Tetragonal Sr2BiF2 from first principles

The starting structure is a guess, made by putting other elements into another crystal's structure, and relaxing or resizing it with learned potentials.

r2SCAN: meta-GGA DFT (our DFT code), gave the structure
HSE06: hybrid DFT (our DFT code), relaxed for itself
PBEsol: plane-wave DFT (our DFT code), relaxed for itself
SevenNet-0: machine-learned potential, relaxed for itself

Computing times, on virtual CPUs of a shared AMD EPYC server
Method | k-points | One run
r2SCAN (our DFT code) | 10×10×10 | 49 s on 1 CPU
r2SCAN (VASP) | 10×10×10 | not given
PBEsol (our DFT code) | 10×10×10 | 29 s on 1 CPU
r2SCAN (our DFT code, second run) | 10×10×10 | 31 s on 1 CPU
HSE06 (our DFT code) | 8×8×8 | 32 s on 6 CPUs
SevenNet-0 | n/a | under 1 s on 1 CPU
One run is the wall time to compute the 5-atom cell from scratch, at fixed geometry with those k-points, plus any analysis of its bands, orbitals and charges, which differs between methods.

HSE06 tends to make a metal's bands too wide and its moments too large, so a GGA is often nearer to measurement. The density of states is a broadened average over interpolated bands, and can be 20% or more from the value at the Fermi level itself.

The crystal is tetragonal (I4/mmm). Its primitive cell in extended XYZ format, in Å:
5
Lattice="-4.0679 0 0 0 4.0679 0 2.0339 -2.0339 -7.1924" pbc="T T T"
F -2.034 0 -3.596
F 0 2.034 -3.596
Sr -2.034 2.034 -2.191
Sr 0 0 -5.002
Bi 0 0 0

Property | r2SCAN | HSE06 | PBEsol | SevenNet-0
Formation energy (eV/atom) | −2.963 | −2.815 | −2.730 | −2.691
Volume per atom (Å³) | 23.80 | 23.97 | 23.19 | 24.39
Bulk modulus (GPa) | n/a | 44 | 46 | 41
Density of states at E_F (states/eV per atom) | 0.15 | 0.13 | 0.15 | n/a
Highest phonon at Γ (cm⁻¹) | 303 | 298 | 301 | 257

It has no band gap in r2SCAN, and the states at the Fermi level are mainly Bi p. It has none in HSE06 either.

At 0 K, r2SCAN finds no imaginary vibration at the zone centre.